Relaxed structures from a DFT study of these cases:
- a 2-atom Mn cluster on bare Ge(100), with buckled dimers (p(2×2))
- a single Mn adatom on bare Ge(100), with buckled dimers (p(2×2))
- a 3-atom Mn cluster on bare Ge(100), with buckled dimers (p(2×2))

They can include metastable forms and reference structures, such as a clean host or a free molecule. Learned potentials proposed many of the starting structures, and made any amorphous part.

A slab (Ge56H16Mn, net moment 5 μB), relaxed in r2SCAN+rVV10 with the first 32 atoms held:
73
Lattice="11.3135 0 0 0 11.3135 0 0 0 28.2" pbc="T T F"
H 3.683 0.842 2.007
H 9.322 0.855 2
H 4.815 1.974 2.007
H 10.459 1.992 2
H 0.855 3.665 2
H 6.499 3.683 2.007
H 1.992 4.802 2
H 7.63 4.815 2.007
H 3.665 6.512 2
H 9.34 6.499 2.007
H 4.802 7.648 2
H 10.472 7.63 2.007
H 0.842 9.34 2.007
H 6.512 9.322 2
H 1.974 10.472 2.007
H 7.648 10.459 2
Ge 2.828 0 2.938
Ge 8.485 0 2.938
Ge 0 2.828 2.938
Ge 5.657 2.828 2.938
Ge 2.828 5.657 2.938
Ge 8.485 5.657 2.938
Ge 0 8.485 2.938
Ge 5.657 8.485 2.938
Ge 1.414 1.414 4.352
Ge 7.071 1.414 4.352
Ge 4.243 4.242 4.352
Ge 9.899 4.242 4.352
Ge 1.414 7.071 4.352
Ge 7.071 7.071 4.352
Ge 4.243 9.899 4.352
Ge 9.899 9.899 4.352
Ge 5.658 -0.001 5.765
Ge 11.303 0.01 5.761
Ge 8.528 2.785 5.76
Ge 2.791 2.858 5.77
Ge 0.001 5.655 5.765
Ge 5.66 5.654 5.766
Ge 2.869 8.444 5.751
Ge 8.455 8.522 5.77
Ge 4.246 1.453 7.113
Ge 7.103 4.211 7.092
Ge 9.86 7.067 7.113
Ge 1.435 9.879 7.066
Ge 1.357 4.23 7.249
Ge 4.259 7.054 7.245
Ge 7.084 9.956 7.249
Ge 9.917 1.396 7.261
Ge 5.646 2.872 8.505
Ge 8.441 5.668 8.505
Ge 0.005 8.502 8.459
Ge 2.811 11.308 8.459
Ge 2.821 5.609 8.685
Ge 5.704 8.493 8.685
Ge 8.488 0.039 8.757
Ge 11.274 2.825 8.756
Ge 1.413 7.188 10.032
Ge 4.125 9.9 10.032
Ge 1.585 1.457 10.065
Ge 7.123 1.642 10.111
Ge 4.322 4.186 10.078
Ge 9.671 4.19 10.111
Ge 7.127 6.991 10.078
Ge 9.856 9.728 10.065
Ge 4.978 0.75 10.839
Ge 10.563 6.335 10.839
Mn 4.264 7.048 10.84
Ge 0.67 10.644 10.885
Ge 3.287 2.453 11.624
Ge 5.973 5.34 11.632
Ge 8.86 8.026 11.624
Ge 2.411 8.903 11.663
Ge 7.897 3.417 11.767

A slab (Ge56H16Mn, net moment 5 μB), relaxed in r2SCAN+rVV10 with the first 32 atoms held:
73
Lattice="11.3135 0 0 0 11.3135 0 0 0 28.2" pbc="T T F"
H 3.683 0.842 2.007
H 9.322 0.855 2
H 4.815 1.974 2.007
H 10.459 1.992 2
H 0.855 3.665 2
H 6.499 3.683 2.007
H 1.992 4.802 2
H 7.63 4.815 2.007
H 3.665 6.512 2
H 9.34 6.499 2.007
H 4.802 7.648 2
H 10.472 7.63 2.007
H 0.842 9.34 2.007
H 6.512 9.322 2
H 1.974 10.472 2.007
H 7.648 10.459 2
Ge 2.828 0 2.938
Ge 8.485 0 2.938
Ge 0 2.828 2.938
Ge 5.657 2.828 2.938
Ge 2.828 5.657 2.938
Ge 8.485 5.657 2.938
Ge 0 8.485 2.938
Ge 5.657 8.485 2.938
Ge 1.414 1.414 4.352
Ge 7.071 1.414 4.352
Ge 4.243 4.242 4.352
Ge 9.899 4.242 4.352
Ge 1.414 7.071 4.352
Ge 7.071 7.071 4.352
Ge 4.243 9.899 4.352
Ge 9.899 9.899 4.352
Ge 11.289 0.008 5.759
Ge 8.524 2.788 5.771
Ge 2.787 2.876 5.756
Ge 0.005 5.654 5.767
Ge 5.658 5.654 5.769
Ge 2.868 8.445 5.762
Ge 8.452 8.527 5.761
Ge 5.661 11.31 5.769
Ge 4.23 1.461 7.081
Ge 7.087 4.206 7.114
Ge 9.879 7.092 7.098
Ge 1.426 9.89 7.07
Ge 9.907 1.385 7.27
Ge 1.391 4.261 7.255
Ge 4.266 7.046 7.25
Ge 7.065 9.92 7.253
Ge 2.796 0.034 8.426
Ge 5.686 2.785 8.515
Ge 8.485 5.667 8.494
Ge 0.032 8.476 8.486
Ge 0.004 2.82 8.717
Ge 2.868 5.614 8.714
Ge 5.67 8.476 8.691
Ge 8.475 11.307 8.751
Ge 4.175 10.008 9.893
Ge 1.619 1.507 10.063
Ge 7.057 1.513 10.103
Ge 4.205 4.036 10.079
Ge 9.739 4.173 10.067
Ge 1.431 7.123 10.051
Ge 7.209 7.108 10.082
Ge 9.863 9.721 10.066
Ge 6.341 4.944 10.825
Ge 0.652 10.708 10.799
Ge 10.598 6.297 10.887
Ge 5.154 0.519 11.337
Ge 2.38 8.987 11.374
Ge 3.301 2.35 11.726
Ge 8.026 3.25 11.659
Ge 8.923 8.038 11.691
Mn 4.311 9.966 12.696

A slab (Ge56H16Mn, net moment 5 μB), relaxed in r2SCAN+rVV10 with the first 32 atoms held:
73
Lattice="11.3135 0 0 0 11.3135 0 0 0 28.2" pbc="T T F"
H 3.683 0.842 2.007
H 9.322 0.855 2
H 4.815 1.974 2.007
H 10.459 1.992 2
H 0.855 3.665 2
H 6.499 3.683 2.007
H 1.992 4.802 2
H 7.63 4.815 2.007
H 3.665 6.512 2
H 9.34 6.499 2.007
H 4.802 7.648 2
H 10.472 7.63 2.007
H 0.842 9.34 2.007
H 6.512 9.322 2
H 1.974 10.472 2.007
H 7.648 10.459 2
Ge 2.828 0 2.938
Ge 8.485 0 2.938
Ge 0 2.828 2.938
Ge 5.657 2.828 2.938
Ge 2.828 5.657 2.938
Ge 8.485 5.657 2.938
Ge 0 8.485 2.938
Ge 5.657 8.485 2.938
Ge 1.414 1.414 4.352
Ge 7.071 1.414 4.352
Ge 4.243 4.242 4.352
Ge 9.899 4.242 4.352
Ge 1.414 7.071 4.352
Ge 7.071 7.071 4.352
Ge 4.243 9.899 4.352
Ge 9.899 9.899 4.352
Ge 5.654 0.002 5.764
Ge 8.526 2.787 5.752
Ge 2.799 2.867 5.769
Ge 5.648 5.666 5.762
Ge 11.311 5.66 5.764
Ge 2.872 8.442 5.76
Ge 8.447 8.514 5.769
Ge 0.003 11.31 5.766
Ge 4.202 1.413 7.117
Ge 7.092 4.221 7.07
Ge 9.901 7.112 7.117
Ge 1.447 9.867 7.092
Ge 9.917 1.396 7.246
Ge 1.428 4.307 7.242
Ge 7.006 9.884 7.242
Ge 4.261 7.052 7.26
Ge 2.782 0.011 8.507
Ge 5.665 2.845 8.465
Ge 8.468 5.649 8.465
Ge 11.303 8.531 8.507
Ge 0.06 2.837 8.68
Ge 8.476 11.253 8.679
Ge 2.831 5.697 8.755
Ge 5.616 8.482 8.756
Ge 7.072 1.525 10.04
Ge 9.788 4.242 10.039
Ge 1.468 1.333 10.082
Ge 4.199 4.075 10.067
Ge 7.238 7.115 10.067
Ge 1.467 7.3 10.11
Ge 4.012 9.846 10.11
Ge 9.98 9.844 10.081
Ge 4.906 0.676 10.84
Mn 9.897 1.411 10.752
Ge 10.637 6.408 10.84
Ge 6.323 4.99 10.883
Ge 3.203 2.371 11.625
Ge 8.942 8.11 11.625
Ge 0.287 11.026 11.645
Ge 8.068 3.246 11.676
Ge 2.22 9.093 11.76

A slab (Ge56H16Mn, net moment 5 μB), relaxed in r2SCAN+rVV10 with the first 32 atoms held:
73
Lattice="11.3135 0 0 0 11.3135 0 0 0 28.2" pbc="T T F"
H 3.683 0.842 2.007
H 9.322 0.855 2
H 4.815 1.974 2.007
H 10.459 1.992 2
H 0.855 3.665 2
H 6.499 3.683 2.007
H 1.992 4.802 2
H 7.63 4.815 2.007
H 3.665 6.512 2
H 9.34 6.499 2.007
H 4.802 7.648 2
H 10.472 7.63 2.007
H 0.842 9.34 2.007
H 6.512 9.322 2
H 1.974 10.472 2.007
H 7.648 10.459 2
Ge 2.828 0 2.938
Ge 8.485 0 2.938
Ge 0 2.828 2.938
Ge 5.657 2.828 2.938
Ge 2.828 5.657 2.938
Ge 8.485 5.657 2.938
Ge 0 8.485 2.938
Ge 5.657 8.485 2.938
Ge 1.414 1.414 4.352
Ge 7.071 1.414 4.352
Ge 4.243 4.242 4.352
Ge 9.899 4.242 4.352
Ge 1.414 7.071 4.352
Ge 7.071 7.071 4.352
Ge 4.243 9.899 4.352
Ge 9.899 9.899 4.352
Ge 8.514 2.789 5.769
Ge 2.787 2.869 5.752
Ge 5.66 5.654 5.764
Ge 11.31 5.66 5.766
Ge 2.867 8.456 5.769
Ge 8.442 8.528 5.76
Ge 0.002 11.309 5.764
Ge 5.666 11.304 5.761
Ge 4.221 1.435 7.07
Ge 7.112 4.244 7.117
Ge 9.867 7.103 7.092
Ge 1.413 9.858 7.117
Ge 9.886 1.349 7.241
Ge 1.396 4.26 7.246
Ge 4.307 7.084 7.241
Ge 7.052 9.918 7.258
Ge 2.846 0.006 8.465
Ge 5.65 2.81 8.465
Ge 8.53 5.646 8.507
Ge 0.01 8.44 8.506
Ge 11.252 2.819 8.679
Ge 2.838 5.718 8.679
Ge 5.698 8.488 8.753
Ge 8.482 11.272 8.753
Ge 1.526 1.416 10.038
Ge 4.241 4.131 10.038
Ge 7.117 1.581 10.066
Ge 9.843 4.323 10.081
Ge 1.333 7.126 10.08
Ge 7.3 7.124 10.11
Ge 9.846 9.67 10.11
Ge 4.076 9.853 10.066
Mn 1.416 4.24 10.773
Ge 6.407 4.981 10.84
Ge 0.676 10.563 10.84
Ge 4.995 0.662 10.886
Ge 8.109 3.285 11.625
Ge 11.024 5.946 11.64
Ge 2.371 8.86 11.625
Ge 3.248 2.409 11.674
Ge 9.092 7.878 11.762

A slab (Ge56H16Mn, net moment 5 μB), relaxed in r2SCAN+rVV10 with the first 32 atoms held:
73
Lattice="11.3135 0 0 0 11.3135 0 0 0 28.2" pbc="T T F"
H 3.683 0.842 2.007
H 9.322 0.855 2
H 4.815 1.974 2.007
H 10.459 1.992 2
H 0.855 3.665 2
H 6.499 3.683 2.007
H 1.992 4.802 2
H 7.63 4.815 2.007
H 3.665 6.512 2
H 9.34 6.499 2.007
H 4.802 7.648 2
H 10.472 7.63 2.007
H 0.842 9.34 2.007
H 6.512 9.322 2
H 1.974 10.472 2.007
H 7.648 10.459 2
Ge 2.828 0 2.938
Ge 8.485 0 2.938
Ge 0 2.828 2.938
Ge 5.657 2.828 2.938
Ge 2.828 5.657 2.938
Ge 8.485 5.657 2.938
Ge 0 8.485 2.938
Ge 5.657 8.485 2.938
Ge 1.414 1.414 4.352
Ge 7.071 1.414 4.352
Ge 4.243 4.242 4.352
Ge 9.899 4.242 4.352
Ge 1.414 7.071 4.352
Ge 7.071 7.071 4.352
Ge 4.243 9.899 4.352
Ge 9.899 9.899 4.352
Ge 8.527 2.786 5.75
Ge 0 -0.001 5.764
Ge 2.799 2.865 5.765
Ge 0.003 5.655 5.759
Ge 5.636 5.678 5.754
Ge 2.868 8.445 5.758
Ge 8.449 8.515 5.765
Ge 5.658 11.31 5.76
Ge 7.085 4.229 7.047
Ge 4.208 1.411 7.106
Ge 9.902 7.106 7.106
Ge 1.443 9.87 7.095
Ge 1.432 4.303 7.247
Ge 7.011 9.882 7.248
Ge 9.917 1.396 7.254
Ge 4.254 7.059 7.267
Ge 5.663 2.85 8.434
Ge 8.463 5.65 8.434
Ge 2.785 0.015 8.502
Ge 11.298 8.528 8.502
Ge 0.057 2.84 8.688
Ge 8.473 11.256 8.688
Ge 2.823 5.703 8.76
Ge 5.61 8.49 8.76
Ge 7.058 1.537 10.011
Ge 9.776 4.255 10.011
Ge 1.484 1.33 10.092
Ge 4.214 4.072 10.051
Ge 7.241 7.099 10.051
Ge 1.447 7.298 10.126
Ge 9.983 9.829 10.092
Ge 4.015 9.866 10.127
Mn 9.936 1.376 10.728
Ge 4.899 0.7 10.834
Ge 10.613 6.414 10.834
Ge 6.354 4.959 10.87
Ge 3.216 2.382 11.624
Ge 8.931 8.097 11.624
Ge 0.316 10.998 11.646
Ge 8.091 3.223 11.655
Ge 2.233 9.08 11.773

A slab (Ge56H16Mn, net moment 5 μB), relaxed in r2SCAN+rVV10 with the first 32 atoms held:
73
Lattice="11.3135 0 0 0 11.3135 0 0 0 28.2" pbc="T T F"
H 3.683 0.842 2.007
H 9.322 0.855 2
H 4.815 1.974 2.007
H 10.459 1.992 2
H 0.855 3.665 2
H 6.499 3.683 2.007
H 1.992 4.802 2
H 7.63 4.815 2.007
H 3.665 6.512 2
H 9.34 6.499 2.007
H 4.802 7.648 2
H 10.472 7.63 2.007
H 0.842 9.34 2.007
H 6.512 9.322 2
H 1.974 10.472 2.007
H 7.648 10.459 2
Ge 2.828 0 2.938
Ge 8.485 0 2.938
Ge 0 2.828 2.938
Ge 5.657 2.828 2.938
Ge 2.828 5.657 2.938
Ge 8.485 5.657 2.938
Ge 0 8.485 2.938
Ge 5.657 8.485 2.938
Ge 1.414 1.414 4.352
Ge 7.071 1.414 4.352
Ge 4.243 4.242 4.352
Ge 9.899 4.242 4.352
Ge 1.414 7.071 4.352
Ge 7.071 7.071 4.352
Ge 4.243 9.899 4.352
Ge 9.899 9.899 4.352
Ge 2.871 8.442 5.749
Ge 11.292 0.021 5.754
Ge 8.524 2.789 5.758
Ge 2.792 2.857 5.765
Ge 0.002 5.653 5.759
Ge 5.657 5.657 5.764
Ge 8.456 8.521 5.765
Ge 5.66 11.311 5.76
Ge 1.428 9.886 7.045
Ge 4.245 1.448 7.106
Ge 7.099 4.214 7.095
Ge 9.865 7.068 7.106
Ge 1.355 4.225 7.248
Ge 7.089 9.959 7.248
Ge 9.911 1.403 7.268
Ge 4.26 7.053 7.254
Ge 0.007 8.507 8.432
Ge 2.807 11.307 8.432
Ge 5.642 2.872 8.502
Ge 8.441 5.672 8.502
Ge 2.817 5.6 8.689
Ge 5.713 8.497 8.689
Ge 8.479 0.046 8.761
Ge 11.267 2.834 8.761
Ge 1.401 7.194 10.009
Ge 4.119 9.912 10.009
Ge 1.585 1.44 10.051
Ge 7.103 1.642 10.127
Ge 4.327 4.172 10.092
Ge 9.671 4.211 10.127
Ge 7.141 6.987 10.092
Ge 9.873 9.729 10.051
Mn 4.283 7.03 10.737
Ge 4.955 0.758 10.833
Ge 10.555 6.358 10.833
Ge 0.7 10.613 10.871
Ge 3.275 2.439 11.623
Ge 5.976 5.338 11.647
Ge 8.874 8.039 11.623
Ge 2.436 8.877 11.654
Ge 7.891 3.422 11.774

A slab (Ge56H16Mn, net moment 5 μB), relaxed in PBEsol with the first 32 atoms held:
73
Lattice="11.3135 0 0 0 11.3135 0 0 0 28.2" pbc="T T F"
H 3.683 0.842 2.007
H 9.322 0.855 2
H 4.815 1.974 2.007
H 10.459 1.992 2
H 0.855 3.665 2
H 6.499 3.683 2.007
H 1.992 4.802 2
H 7.63 4.815 2.007
H 3.665 6.512 2
H 9.34 6.499 2.007
H 4.802 7.648 2
H 10.472 7.63 2.007
H 0.842 9.34 2.007
H 6.512 9.322 2
H 1.974 10.472 2.007
H 7.648 10.459 2
Ge 2.828 0 2.938
Ge 8.485 0 2.938
Ge 0 2.828 2.938
Ge 5.657 2.828 2.938
Ge 2.828 5.657 2.938
Ge 8.485 5.657 2.938
Ge 0 8.485 2.938
Ge 5.657 8.485 2.938
Ge 1.414 1.414 4.352
Ge 7.071 1.414 4.352
Ge 4.243 4.242 4.352
Ge 9.899 4.242 4.352
Ge 1.414 7.071 4.352
Ge 7.071 7.071 4.352
Ge 4.243 9.899 4.352
Ge 9.899 9.899 4.352
Ge 8.527 2.785 5.755
Ge 2.804 2.865 5.768
Ge 5.638 5.675 5.757
Ge 11.309 5.664 5.77
Ge 2.868 8.444 5.766
Ge 8.448 8.515 5.771
Ge 0.004 11.303 5.77
Ge 5.656 11.309 5.76
Ge 4.19 1.388 7.114
Ge 7.065 4.208 7.059
Ge 9.876 7.097 7.137
Ge 1.423 9.844 7.117
Ge 1.457 4.329 7.248
Ge 9.925 1.396 7.257
Ge 4.264 7.06 7.273
Ge 7.001 9.875 7.251
Ge 5.639 2.826 8.448
Ge 2.761 0.003 8.513
Ge 8.435 5.626 8.468
Ge 11.271 8.518 8.559
Ge 0.079 2.858 8.67
Ge 8.467 11.258 8.694
Ge 2.849 5.717 8.791
Ge 5.607 8.491 8.783
Ge 7.113 1.569 10.027
Ge 9.819 4.267 10.011
Ge 1.487 1.359 10.103
Ge 4.247 4.077 10.078
Ge 7.255 7.121 10.094
Ge 4.027 9.904 10.139
Ge 9.964 9.865 10.135
Ge 1.517 7.351 10.178
Mn 9.983 1.403 10.483
Ge 4.924 0.756 10.815
Ge 10.656 6.46 10.81
Ge 6.438 4.93 10.881
Ge 3.22 2.4 11.658
Ge 8.205 3.183 11.682
Ge 8.952 8.11 11.668
Ge 0.252 11.091 11.678
Ge 2.207 9.196 11.797

A slab (Ge56H16Mn, net moment 5 μB), relaxed in rev-vdW-DF2 with the first 32 atoms held:
73
Lattice="11.3135 0 0 0 11.3135 0 0 0 28.2" pbc="T T F"
H 3.683 0.842 2.007
H 9.322 0.855 2
H 4.815 1.974 2.007
H 10.459 1.992 2
H 0.855 3.665 2
H 6.499 3.683 2.007
H 1.992 4.802 2
H 7.63 4.815 2.007
H 3.665 6.512 2
H 9.34 6.499 2.007
H 4.802 7.648 2
H 10.472 7.63 2.007
H 0.842 9.34 2.007
H 6.512 9.322 2
H 1.974 10.472 2.007
H 7.648 10.459 2
Ge 2.828 0 2.938
Ge 8.485 0 2.938
Ge 0 2.828 2.938
Ge 5.657 2.828 2.938
Ge 2.828 5.657 2.938
Ge 8.485 5.657 2.938
Ge 0 8.485 2.938
Ge 5.657 8.485 2.938
Ge 1.414 1.414 4.352
Ge 7.071 1.414 4.352
Ge 4.243 4.242 4.352
Ge 9.899 4.242 4.352
Ge 1.414 7.071 4.352
Ge 7.071 7.071 4.352
Ge 4.243 9.899 4.352
Ge 9.899 9.899 4.352
Ge 5.652 0.003 5.795
Ge 8.526 2.787 5.786
Ge 2.804 2.861 5.803
Ge 5.638 5.675 5.788
Ge 11.311 5.662 5.795
Ge 2.866 8.447 5.797
Ge 8.452 8.509 5.803
Ge 0.006 11.307 5.798
Ge 7.083 4.23 7.125
Ge 4.201 1.405 7.194
Ge 9.909 7.112 7.194
Ge 1.444 9.87 7.179
Ge 9.92 1.393 7.308
Ge 1.439 4.314 7.302
Ge 4.257 7.056 7.327
Ge 6.999 9.874 7.303
Ge 2.775 0.016 8.638
Ge 5.661 2.851 8.554
Ge 8.462 5.652 8.554
Ge 11.297 8.538 8.638
Ge 0.061 2.841 8.768
Ge 8.473 11.252 8.768
Ge 2.826 5.709 8.86
Ge 5.604 8.487 8.86
Ge 7.082 1.526 10.144
Ge 9.787 4.231 10.144
Ge 1.459 1.355 10.249
Ge 4.197 4.068 10.197
Ge 7.245 7.115 10.197
Ge 9.959 9.854 10.249
Ge 1.474 7.307 10.281
Ge 4.006 9.839 10.281
Mn 9.943 1.369 10.701
Ge 4.896 0.704 10.998
Ge 6.379 4.934 11.028
Ge 10.609 6.417 10.998
Ge 3.179 2.413 11.844
Ge 8.9 8.134 11.844
Ge 8.156 3.157 11.855
Ge 0.25 11.063 11.863
Ge 2.216 9.097 11.971

A slab (Ge56H16Mn2), relaxed in r2SCAN+rVV10 with the first 32 atoms held:
74
Lattice="11.3135 0 0 0 11.3135 0 0 0 28.2" pbc="T T F"
H 3.683 0.842 2.007
H 9.322 0.855 2
H 4.815 1.974 2.007
H 10.459 1.992 2
H 0.855 3.665 2
H 6.499 3.683 2.007
H 1.992 4.802 2
H 7.63 4.815 2.007
H 3.665 6.512 2
H 9.34 6.499 2.007
H 4.802 7.648 2
H 10.472 7.63 2.007
H 0.842 9.34 2.007
H 6.512 9.322 2
H 1.974 10.472 2.007
H 7.648 10.459 2
Ge 2.828 0 2.938
Ge 8.485 0 2.938
Ge 0 2.828 2.938
Ge 5.657 2.828 2.938
Ge 2.828 5.657 2.938
Ge 8.485 5.657 2.938
Ge 0 8.485 2.938
Ge 5.657 8.485 2.938
Ge 1.414 1.414 4.352
Ge 7.071 1.414 4.352
Ge 4.243 4.242 4.352
Ge 9.899 4.242 4.352
Ge 1.414 7.071 4.352
Ge 7.071 7.071 4.352
Ge 4.243 9.899 4.352
Ge 9.899 9.899 4.352
Ge 11.302 0.03 5.766
Ge 8.522 2.798 5.774
Ge 2.792 2.851 5.769
Ge 0.011 5.629 5.763
Ge 5.661 5.659 5.768
Ge 2.867 8.454 5.758
Ge 8.443 8.518 5.757
Ge 5.657 11.311 5.774
Ge 4.217 1.426 7.125
Ge 7.097 4.23 7.119
Ge 9.87 7.069 7.065
Ge 1.44 9.905 7.072
Ge 4.262 7.049 7.239
Ge 9.923 1.425 7.28
Ge 1.39 4.224 7.264
Ge 7.06 9.926 7.251
Ge 11.286 8.509 8.371
Ge 5.654 2.835 8.509
Ge 8.527 5.646 8.509
Ge 2.802 11.309 8.523
Ge 8.477 0.015 8.714
Ge 2.836 5.641 8.675
Ge 5.654 8.491 8.704
Ge 11.309 2.835 8.802
Ge 1.324 7.16 9.845
Ge 9.967 9.806 9.936
Ge 7.163 7.051 10.032
Ge 1.553 1.392 10.106
Ge 7.121 1.573 10.095
Ge 4.182 4.101 10.086
Ge 9.771 4.284 10.127
Ge 4.148 9.901 10.08
Ge 4.973 0.739 10.906
Ge 6.334 4.923 10.896
Ge 10.803 6.232 11.3
Ge 2.221 8.987 11.333
Ge 8.925 8.069 11.418
Ge 0.404 10.884 11.354
Ge 3.229 2.405 11.688
Ge 8.07 3.269 11.695
Mn 1.475 6.973 12.589
Mn 10.829 8.999 12.715

A slab (Ge56H16Mn2), relaxed in r2SCAN+rVV10 with the first 32 atoms held:
74
Lattice="11.3135 0 0 0 11.3135 0 0 0 28.2" pbc="T T F"
H 3.683 0.842 2.007
H 9.322 0.855 2
H 4.815 1.974 2.007
H 10.459 1.992 2
H 0.855 3.665 2
H 6.499 3.683 2.007
H 1.992 4.802 2
H 7.63 4.815 2.007
H 3.665 6.512 2
H 9.34 6.499 2.007
H 4.802 7.648 2
H 10.472 7.63 2.007
H 0.842 9.34 2.007
H 6.512 9.322 2
H 1.974 10.472 2.007
H 7.648 10.459 2
Ge 2.828 0 2.938
Ge 8.485 0 2.938
Ge 0 2.828 2.938
Ge 5.657 2.828 2.938
Ge 2.828 5.657 2.938
Ge 8.485 5.657 2.938
Ge 0 8.485 2.938
Ge 5.657 8.485 2.938
Ge 1.414 1.414 4.352
Ge 7.071 1.414 4.352
Ge 4.243 4.242 4.352
Ge 9.899 4.242 4.352
Ge 1.414 7.071 4.352
Ge 7.071 7.071 4.352
Ge 4.243 9.899 4.352
Ge 9.899 9.899 4.352
Ge 5.657 0.005 5.767
Ge 11.288 0.011 5.761
Ge 8.52 2.787 5.77
Ge 2.794 2.869 5.77
Ge 0.026 5.645 5.761
Ge 5.657 5.651 5.766
Ge 2.855 8.451 5.76
Ge 8.459 8.519 5.76
Ge 4.247 1.471 7.114
Ge 7.066 4.185 7.113
Ge 9.898 7.076 7.082
Ge 1.415 9.893 7.082
Ge 4.234 7.028 7.233
Ge 7.08 9.942 7.233
Ge 9.912 1.395 7.274
Ge 1.402 4.261 7.273
Ge 2.782 0.045 8.442
Ge 8.531 5.611 8.441
Ge -0.001 8.484 8.492
Ge 5.657 2.828 8.563
Ge 5.657 8.485 8.604
Ge 0 2.828 8.739
Ge 8.447 0.049 8.753
Ge 2.867 5.608 8.753
Ge 7.164 7.011 9.861
Ge 4.151 9.959 9.861
Ge 1.638 1.534 10.104
Ge 7.048 1.561 10.136
Ge 4.267 4.096 10.136
Ge 9.676 4.123 10.103
Ge 1.422 7.153 10.055
Ge 9.892 9.817 10.055
Ge 10.603 6.249 10.857
Ge 0.712 10.722 10.857
Ge 5.154 0.459 11.304
Ge 6.161 5.198 11.304
Ge 8.901 8.015 11.432
Ge 2.413 8.955 11.432
Ge 3.333 2.367 11.765
Ge 7.981 3.29 11.764
Mn 6.585 7.437 12.456
Mn 4.729 9.533 12.455

A slab (Ge56H16Mn2, net moment 8 μB), relaxed in r2SCAN+rVV10 with the first 32 atoms held:
74
Lattice="11.3135 0 0 0 11.3135 0 0 0 28.2" pbc="T T F"
H 3.683 0.842 2.007
H 9.322 0.855 2
H 4.815 1.974 2.007
H 10.459 1.992 2
H 0.855 3.665 2
H 6.499 3.683 2.007
H 1.992 4.802 2
H 7.63 4.815 2.007
H 3.665 6.512 2
H 9.34 6.499 2.007
H 4.802 7.648 2
H 10.472 7.63 2.007
H 0.842 9.34 2.007
H 6.512 9.322 2
H 1.974 10.472 2.007
H 7.648 10.459 2
Ge 2.828 0 2.938
Ge 8.485 0 2.938
Ge 0 2.828 2.938
Ge 5.657 2.828 2.938
Ge 2.828 5.657 2.938
Ge 8.485 5.657 2.938
Ge 0 8.485 2.938
Ge 5.657 8.485 2.938
Ge 1.414 1.414 4.352
Ge 7.071 1.414 4.352
Ge 4.243 4.242 4.352
Ge 9.899 4.242 4.352
Ge 1.414 7.071 4.352
Ge 7.071 7.071 4.352
Ge 4.243 9.899 4.352
Ge 9.899 9.899 4.352
Ge 11.309 0 5.757
Ge 8.517 2.808 5.758
Ge 2.799 2.853 5.763
Ge 0.017 5.633 5.759
Ge 5.66 5.661 5.752
Ge 2.845 8.461 5.763
Ge 8.444 8.529 5.76
Ge 5.659 11.31 5.756
Ge 4.217 1.412 7.114
Ge 7.102 4.247 7.114
Ge 9.883 7.084 7.066
Ge 1.397 9.867 7.126
Ge 9.923 1.412 7.221
Ge 4.267 7.058 7.213
Ge 1.405 4.232 7.262
Ge 7.043 9.934 7.256
Ge 5.667 2.828 8.475
Ge 8.544 5.66 8.49
Ge 11.289 8.431 8.492
Ge 2.791 11.306 8.5
Ge 8.467 0.068 8.678
Ge 0.025 2.765 8.721
Ge 2.882 5.637 8.662
Ge 5.604 8.516 8.688
Ge 9.901 4.282 10.017
Ge 1.424 7.088 9.979
Ge 7.201 7.165 10.007
Ge 9.872 9.836 9.967
Ge 1.547 1.361 10.105
Ge 7.085 1.584 10.092
Ge 4.213 4.074 10.052
Ge 4.045 9.862 10.084
Ge 6.369 4.994 10.819
Ge 4.928 0.7 10.879
Ge 0.536 10.695 11.254
Ge 8.115 3.343 11.628
Ge 0.207 5.525 11.575
Ge 3.235 2.403 11.685
Mn 11.075 8.151 11.675
Ge 8.457 8.611 11.696
Ge 2.404 8.785 11.685
Mn 9.028 6.067 11.763

A slab (Ge56H16Mn2, net moment 8 μB), relaxed in r2SCAN+rVV10 with the first 32 atoms held:
74
Lattice="11.3135 0 0 0 11.3135 0 0 0 28.2" pbc="T T F"
H 3.683 0.842 2.007
H 9.322 0.855 2
H 4.815 1.974 2.007
H 10.459 1.992 2
H 0.855 3.665 2
H 6.499 3.683 2.007
H 1.992 4.802 2
H 7.63 4.815 2.007
H 3.665 6.512 2
H 9.34 6.499 2.007
H 4.802 7.648 2
H 10.472 7.63 2.007
H 0.842 9.34 2.007
H 6.512 9.322 2
H 1.974 10.472 2.007
H 7.648 10.459 2
Ge 2.828 0 2.938
Ge 8.485 0 2.938
Ge 0 2.828 2.938
Ge 5.657 2.828 2.938
Ge 2.828 5.657 2.938
Ge 8.485 5.657 2.938
Ge 0 8.485 2.938
Ge 5.657 8.485 2.938
Ge 1.414 1.414 4.352
Ge 7.071 1.414 4.352
Ge 4.243 4.242 4.352
Ge 9.899 4.242 4.352
Ge 1.414 7.071 4.352
Ge 7.071 7.071 4.352
Ge 4.243 9.899 4.352
Ge 9.899 9.899 4.352
Ge 11.275 0.04 5.76
Ge 2.82 2.832 5.758
Ge 8.491 2.821 5.756
Ge 0.029 5.641 5.758
Ge 5.631 5.678 5.763
Ge 2.849 8.457 5.761
Ge 8.485 8.493 5.753
Ge 5.67 11.293 5.764
Ge 4.22 1.381 7.127
Ge 7.048 4.234 7.112
Ge 9.925 7.076 7.114
Ge 1.399 9.907 7.067
Ge 1.436 4.246 7.221
Ge 7.091 9.889 7.214
Ge 9.874 1.445 7.255
Ge 4.238 7.057 7.264
Ge 5.617 2.821 8.498
Ge 8.494 5.651 8.471
Ge 0.056 8.485 8.493
Ge 2.803 11.255 8.495
Ge 8.429 0.034 8.687
Ge 11.293 2.899 8.675
Ge 2.855 5.594 8.724
Ge 5.713 8.463 8.665
Ge 1.389 1.359 9.962
Ge 1.417 7.11 10.023
Ge 4.252 9.911 9.983
Ge 10.032 10.004 10.006
Ge 6.869 1.376 10.084
Ge 4.378 4.19 10.106
Ge 9.912 4.411 10.091
Ge 7.054 6.903 10.05
Ge 9.208 7.83 10.826
Ge 7.753 3.528 10.874
Ge 3.36 2.218 11.261
Ge 10.947 6.166 11.629
Ge 3.026 8.361 11.585
Ge 11.283 0.141 11.693
Ge 5.226 0.307 11.684
Ge 6.068 5.235 11.685
Mn 2.59 10.996 11.66
Mn 0.533 8.909 11.755
